Relaxed surfaces of V5B12Os3 (P-6m2)

Miller indices refer to the conventional cell with roughly a = 2.9 Å, c = 23.3 Å. A slab's termination, or an adsorbate's site, needn't be the most stable one. Unless it was free, the lattice is the bulk crystal's, which may come from another functional.

A (10-14) slab (60 B, 15 Os and 25 V atoms), relaxed in r2SCAN with the first 50 atoms held:
100
Lattice="2.9423 0 0 0 25.5341 0 0 0 28.6253" pbc="T T F"
B 1.471 17.602 11.613
B 0 24.21 11.711
V 0 15.944 11.818
Os 1.471 9.716 11.885
V 1.471 22.483 11.885
V 0 3.487 11.953
B 1.471 14.235 12
B 1.471 1.809 12.149
B 0 8.087 12.103
B 0 20.746 12.056
B 1.471 20.416 12.838
B 0 1.49 12.936
Os 1.471 12.321 13.02
V 0 18.696 13.016
Os 0 6.093 13.087
V 1.471 25.252 13.091
B 0 10.666 13.226
B 1.471 16.944 13.18
B 1.471 4.518 13.328
B 0 23.541 13.273
B 0 16.585 13.95
B 1.471 23.193 14.047
Os 0 8.698 14.222
V 1.471 14.927 14.154
V 0 21.465 14.222
V 1.471 2.47 14.289
B 0 13.218 14.336
B 1.471 7.069 14.439
B 1.471 19.729 14.392
B 0 0.792 14.485
B 0 19.399 15.175
B 1.471 0.473 15.272
Os 1.471 5.076 15.424
Os 0 11.304 15.356
V 1.471 17.679 15.352
V 0 24.235 15.427
B 0 15.927 15.516
B 1.471 9.649 15.562
B 1.471 22.524 15.609
B 0 3.501 15.665
B 1.471 15.568 16.286
B 0 22.176 16.384
V 0 13.91 16.491
V 0 1.452 16.625
Os 1.471 7.681 16.558
V 1.471 20.448 16.558
B 1.471 12.2 16.673
B 0 18.712 16.728
B 0 6.052 16.775
B 1.471 25.309 16.821
B 1.471 3.84 7.473
V 0 5.435 7.501
B 0 3.37 8.089
V 1.471 1.701 8.511
B 0 0.058 8.585
Os 0 7.978 8.594
B 1.471 6.469 8.726
B 1.471 25.096 9.149
V 1.471 4.456 9.635
V 0 23.48 9.647
B 1.471 9.066 9.729
Os 0 10.624 9.721
B 1.471 21.813 9.72
B 0 2.777 9.777
B 0 21.314 10.283
B 1.471 2.463 10.582
V 0 0.727 10.76
Os 1.471 7.066 10.804
B 1.471 11.703 10.845
Os 0 13.273 10.832
V 1.471 19.706 10.793
B 0 18.033 10.896
B 1.471 24.558 10.893
B 0 5.498 11.022
Os 1.471 10.305 17.648
B 1.471 18.376 17.553
B 0 24.887 17.556
B 1.471 2.617 17.669
V 0 16.665 17.682
V 1.471 23.221 17.652
Os 0 4.101 17.763
B 0 8.674 17.832
B 1.471 14.945 17.868
B 0 21.616 18.16
B 0 14.578 18.664
B 1.471 21.119 18.724
V 1.471 12.927 18.8
V 0 19.449 18.793
Os 0 6.693 18.872
B 1.471 5.142 18.979
B 0 11.238 18.951
B 1.471 17.836 19.295
V 1.471 15.692 19.928
B 0 17.339 19.863
B 1.471 7.721 20.049
Os 0 9.292 19.953
B 0 14.055 20.386
B 1.471 10.375 21.007
V 0 11.931 21.006
B 1.471 13.531 20.965

A (1 1 -2 16) slab (120 B, 30 Os and 50 V atoms), relaxed in r2SCAN:
200
Lattice="5.0963 0 0 0 33.199 0 0 0 24.1813" pbc="T T F"
B 1.777 15.424 7.33
B 3.42 15.423 7.327
B 1.768 19.64 7.309
B 3.416 19.641 7.31
B 1.758 23.865 7.307
B 3.407 23.862 7.304
B 1.751 28.082 7.349
B 3.401 28.105 7.365
V 2.601 13.371 7.467
V 2.595 17.464 7.488
V 2.586 21.667 7.471
V 2.579 25.874 7.47
V 2.574 30.011 7.605
Os 2.58 0.932 7.78
Os 2.575 4.913 7.797
Os 2.679 9.029 7.801
B 4.2 2.112 8.146
B 0.868 2.107 8.161
B 0.864 6.095 8.223
B 4.197 6.084 8.199
B 4.296 10.19 8.158
B 0.887 14.291 8.202
B 4.312 14.292 8.2
B 0.886 18.522 8.196
B 4.302 18.524 8.196
B 0.881 22.744 8.194
B 4.29 22.747 8.194
B 4.274 26.972 8.244
B 0.901 10.126 8.311
B 0.88 26.985 8.267
B 0.86 31.228 8.339
V 0.048 16.426 8.407
V 0.042 20.638 8.388
V 0.034 24.847 8.382
V 0.018 29.091 8.386
B 4.237 31.189 8.353
V 0.048 12.194 8.523
Os 5.038 0.071 8.609
Os 5.051 4.06 8.644
Os 5.047 8.087 8.654
V 2.585 11.146 9.441
B 1.739 13.278 9.415
B 3.46 13.279 9.416
B 1.733 17.542 9.436
B 3.458 17.541 9.436
B 1.726 21.764 9.426
B 3.451 21.762 9.422
B 1.722 25.979 9.435
B 3.441 25.995 9.448
V 2.598 15.414 9.483
V 2.593 19.64 9.468
V 2.583 23.846 9.456
V 2.59 28.037 9.481
B 1.733 30.112 9.546
Os 2.603 32.102 9.522
B 1.709 0.947 9.606
Os 2.58 3.012 9.638
B 1.72 4.988 9.647
Os 2.573 7.07 9.623
B 1.704 9.014 9.582
V 0.035 27.013 10.445
B 0.906 12.249 10.507
B 4.287 12.238 10.501
V 0.048 14.366 10.512
B 0.899 16.472 10.484
B 4.293 16.471 10.483
V 0.046 18.589 10.5
B 0.893 20.698 10.478
B 4.289 20.702 10.479
V 0.04 22.807 10.481
B 0.885 24.938 10.492
B 4.284 24.922 10.478
B 4.3 29.098 10.511
Os 0.022 31.109 10.506
Os 0.022 2.028 10.619
B 4.276 4.028 10.619
Os 0.027 6.079 10.65
B 4.268 8.038 10.585
V 0.054 10.172 10.554
B 4.282 33.183 10.564
B 3.437 11.186 11.548
V 2.591 21.783 11.539
V 2.588 25.969 11.513
Os 2.594 30.033 11.516
Os 2.589 0.943 11.603
B 1.722 2.976 11.614
B 1.74 7.008 11.613
V 2.586 9.111 11.628
B 1.741 11.204 11.567
V 2.596 13.333 11.565
B 1.746 15.443 11.571
B 3.446 15.445 11.571
V 2.596 17.561 11.562
B 1.745 19.676 11.565
B 3.444 19.673 11.564
B 1.734 23.9 11.555
B 3.436 23.914 11.571
B 1.729 28.054 11.55
B 1.749 32.093 11.561
Os 2.599 5.022 11.686
Os 0.051 29.04 12.495
B 4.297 1.969 12.621
B 4.277 6.008 12.631
B 0.888 10.148 12.61
B 4.282 10.162 12.627
V 0.043 12.279 12.643
B 0.895 14.39 12.618
B 4.293 14.386 12.616
V 0.048 16.501 12.619
B 0.898 18.617 12.61
B 4.294 18.619 12.611
V 0.048 20.729 12.616
B 0.889 22.876 12.633
B 4.289 22.858 12.614
V 0.038 24.951 12.553
B 4.288 27.054 12.568
B 4.27 31.086 12.568
Os 0.041 33.12 12.578
Os 0.046 4.029 12.665
V 0.04 8.093 12.669
Os 2.575 27.983 13.532
B 1.734 0.879 13.617
V 2.602 23.89 13.628
B 1.72 26.024 13.597
B 1.728 30.035 13.563
Os 2.571 32.034 13.562
Os 2.57 2.953 13.675
B 1.752 4.964 13.67
V 2.583 7.049 13.737
B 1.736 9.14 13.704
B 3.433 9.124 13.689
V 2.588 11.255 13.7
B 1.741 13.36 13.702
B 3.441 13.364 13.703
V 2.594 15.473 13.681
B 1.745 17.591 13.698
B 3.447 17.591 13.697
V 2.596 19.696 13.669
B 1.739 21.824 13.68
B 3.454 21.813 13.675
B 4.268 29.075 14.534
Os 0.032 31.051 14.543
B 4.281 3.95 14.635
B 4.253 25.049 14.599
Os 0.025 26.993 14.559
B 4.257 33.115 14.575
Os 0.055 1.96 14.66
V 0.042 6.025 14.701
B 0.893 8.067 14.733
B 4.27 8.083 14.747
V 0.035 10.216 14.725
V 0.045 14.422 14.714
B 0.91 16.521 14.745
B 4.281 16.52 14.745
V 0.05 18.648 14.698
V 0.037 22.916 14.741
B 0.903 12.3 14.759
B 4.274 12.298 14.755
B 0.912 20.783 14.765
B 4.287 20.785 14.767
Os 2.499 25.976 15.527
Os 2.503 30.002 15.537
Os 2.49 0.792 15.573
V 2.596 21.868 15.658
B 3.408 2.834 15.843
B 1.689 2.874 15.828
V 2.566 4.971 15.796
V 2.582 9.216 15.799
V 2.59 13.424 15.794
V 2.596 17.636 15.774
B 1.726 7.09 15.937
B 3.428 7.078 15.915
B 3.449 23.936 15.871
B 1.741 11.316 15.988
B 3.429 11.318 15.988
B 1.754 15.538 15.986
B 3.434 15.54 15.985
B 1.764 19.771 15.981
B 3.436 19.772 15.979
B 1.748 23.872 16.023
B 1.648 27.978 15.982
B 3.412 27.968 15.958
B 1.652 31.95 16.036
B 3.416 31.955 16.02
Os 0.131 25.033 16.38
Os 0.027 29.149 16.385
Os 0.032 33.13 16.401
V 0.026 4.052 16.576
V 0.031 8.188 16.711
V 0.038 12.395 16.71
V 0.046 16.598 16.694
V 0.053 20.691 16.715
B 0.852 5.957 16.816
B 4.299 5.98 16.832
B 0.858 10.2 16.877
B 4.306 10.197 16.874
B 0.868 14.421 16.871
B 4.316 14.422 16.873
B 0.871 18.639 16.855
B 4.325 18.638 16.851

A (10-13) slab (60 B, 15 Os and 25 V atoms), relaxed in r2SCAN with the first 59 atoms held:
100
Lattice="2.9423 0 0 1.4712 24.628 0 0 0 30.1893" pbc="T T F"
B 1.471 17.655 11.715
V 2.942 4.142 11.77
Os 1.471 13.038 11.995
B 1.471 23.959 11.986
B 1.471 2.491 12.125
V 2.942 22.255 12.324
B 2.942 11.41 12.357
B 2.942 17.371 12.516
Os 2.942 6.844 12.653
B 1.471 20.543 12.658
B 2.942 2.248 12.939
V 1.471 15.74 12.877
B 1.471 5.3 13.042
B 2.942 14.055 13.22
V 1.471 0.499 13.261
Os 2.942 9.546 13.535
B 2.942 20.288 13.468
B 1.471 23.441 13.604
V 1.471 18.593 13.808
B 1.471 7.945 13.905
B 2.942 16.864 14.137
V 1.471 3.351 14.193
Os 2.942 12.247 14.417
B 2.942 23.168 14.409
B 2.942 1.7 14.547
V 1.471 21.464 14.746
B 1.471 10.619 14.779
B 1.471 16.58 14.938
Os 1.471 6.053 15.075
B 2.942 19.752 15.08
V 2.942 14.949 15.299
B 1.471 1.457 15.361
B 2.942 4.509 15.464
B 1.471 13.264 15.642
V 1.471 24.336 15.683
B 1.471 19.497 15.891
Os 1.471 8.755 15.957
B 2.942 22.65 16.026
V 2.942 17.802 16.231
B 2.942 7.154 16.328
V 2.942 2.56 16.615
B 1.471 16.074 16.56
Os 1.471 11.456 16.839
B 1.471 22.377 16.831
B 1.471 0.909 16.969
B 2.942 9.828 17.201
V 2.942 20.673 17.168
B 2.942 15.789 17.36
Os 2.942 5.262 17.497
B 1.471 18.961 17.502
V 1.471 14.158 17.721
B 2.942 0.666 17.783
B 1.471 3.718 17.886
B 2.942 12.473 18.065
V 2.942 23.545 18.106
B 2.942 18.706 18.313
Os 2.942 7.964 18.379
B 1.471 21.859 18.449
V 1.471 17.011 18.653
B 1.471 3.938 7.455
B 2.942 3.779 7.979
V 1.471 2.042 8.523
B 2.942 0.409 8.751
V 1.471 4.909 9.383
B 2.942 24.603 9.352
B 2.942 3.254 9.673
V 1.471 23.028 10.001
B 2.942 21.375 10.231
Os 1.471 7.557 10.377
B 1.471 3.008 10.493
B 2.942 6.064 10.612
B 1.471 20.929 10.837
V 2.942 1.278 10.876
B 2.942 24.222 11.135
Os 1.471 10.271 11.277
B 2.942 8.734 11.431
V 2.942 19.369 11.494
B 1.471 6.368 18.694
V 1.471 1.877 18.947
B 2.942 15.32 18.994
Os 2.942 10.682 19.216
B 2.942 21.53 19.221
V 1.471 19.874 19.472
B 1.471 9.079 19.553
B 1.471 15.029 19.821
Os 1.471 4.539 19.915
B 2.942 3.023 19.965
V 2.942 13.402 20.117
B 2.942 18.33 20.125
B 1.471 11.735 20.423
B 1.471 17.894 20.746
Os 1.471 7.219 20.762
B 2.942 5.678 21.003
V 2.942 16.261 20.972
Os 1.471 9.902 21.61
B 1.471 14.68 21.586
B 2.942 8.338 21.841
B 2.942 14.215 22.213
V 1.471 12.631 22.41
B 2.942 11.086 22.544

A (10-18) slab (72 B, 18 Os and 30 V atoms), relaxed in r2SCAN with the first 40 atoms held:
120
Lattice="2.9423 0 0 0 31.0428 0 0 0 25.0682" pbc="T T F"
B 1.471 8.083 11.123
B 0 11.985 11.142
B 0 4.311 11.218
B 1.471 15.949 11.215
B 1.471 0.516 11.292
B 0 19.921 11.295
B 1.471 23.885 11.368
B 0 27.787 11.387
Os 1.471 5.951 11.52
V 0 9.768 11.465
V 1.471 13.705 11.513
Os 0 2.135 11.575
V 0 17.656 11.575
V 1.471 21.608 11.637
Os 1.471 29.361 11.631
V 0 25.544 11.686
B 1.471 11.411 11.768
B 0 15.398 11.862
B 1.471 19.356 11.929
B 0 23.344 12.023
B 0 6.41 13.045
B 1.471 2.638 13.14
B 1.471 10.312 13.064
B 0 14.276 13.137
B 1.471 18.248 13.217
B 0 29.886 13.214
B 0 22.212 13.29
B 1.471 26.114 13.308
Os 0 4.278 13.442
V 1.471 8.095 13.386
V 0 12.032 13.435
Os 1.471 0.462 13.497
V 1.471 15.983 13.497
V 0 19.934 13.559
V 1.471 23.871 13.608
Os 0 27.688 13.553
B 0 9.737 13.69
B 1.471 13.725 13.784
B 0 17.683 13.851
B 1.471 21.671 13.945
B 1.471 11.262 7.303
B 0 15.408 7.299
B 1.471 19.373 7.374
B 0 23.332 7.444
B 1.471 3.817 7.514
B 0 7.592 7.499
B 1.471 27.304 7.52
B 0 0.159 7.617
Os 1.471 9.243 7.743
V 0 13.096 7.664
B 1.471 14.752 7.652
V 1.471 17.024 7.741
B 0 18.722 7.747
Os 0 5.38 7.817
V 0 20.979 7.81
B 1.471 22.684 7.829
Os 1.471 1.616 7.857
V 1.471 24.923 7.863
V 0 28.86 7.919
B 0 26.661 7.962
B 0 9.673 9.237
B 1.471 13.689 9.168
B 0 17.666 9.246
B 1.471 5.912 9.316
B 1.471 21.628 9.321
B 0 2.118 9.404
B 0 25.567 9.39
B 1.471 29.401 9.494
Os 0 7.553 9.642
V 1.471 11.437 9.555
V 0 15.388 9.581
V 1.471 19.351 9.649
Os 1.471 3.754 9.689
V 0 23.292 9.716
Os 0 30.975 9.746
B 0 13.109 9.839
V 1.471 27.202 9.757
B 1.471 17.085 9.92
B 0 21.043 9.99
B 1.471 25.014 10.072
B 1.471 4.763 14.963
B 0 8.65 15.012
B 0 1.003 15.054
B 1.471 12.595 15.08
B 1.471 28.269 15.115
B 0 16.554 15.152
B 1.471 20.514 15.211
B 0 24.501 15.193
Os 1.471 2.653 15.332
V 0 6.437 15.297
V 1.471 10.347 15.355
V 0 14.289 15.423
Os 1.471 26.074 15.429
Os 0 29.877 15.373
V 1.471 18.245 15.483
V 0 22.208 15.559
B 1.471 8.052 15.66
B 0 12.017 15.754
B 1.471 15.972 15.825
B 0 19.949 15.907
B 0 3.131 16.869
B 1.471 30.52 16.967
Os 0 1 17.135
V 1.471 4.772 17.149
B 1.471 7.003 17.125
B 1.471 23.027 17.081
B 0 26.754 17.053
V 0 8.723 17.201
B 0 10.963 17.245
Os 0 24.476 17.237
Os 1.471 28.276 17.177
V 1.471 12.66 17.263
B 1.471 14.917 17.327
V 0 16.611 17.328
V 1.471 20.488 17.344
B 0 6.321 17.52
B 0 18.894 17.464
B 1.471 10.314 17.632
B 0 14.265 17.7
B 1.471 18.234 17.786
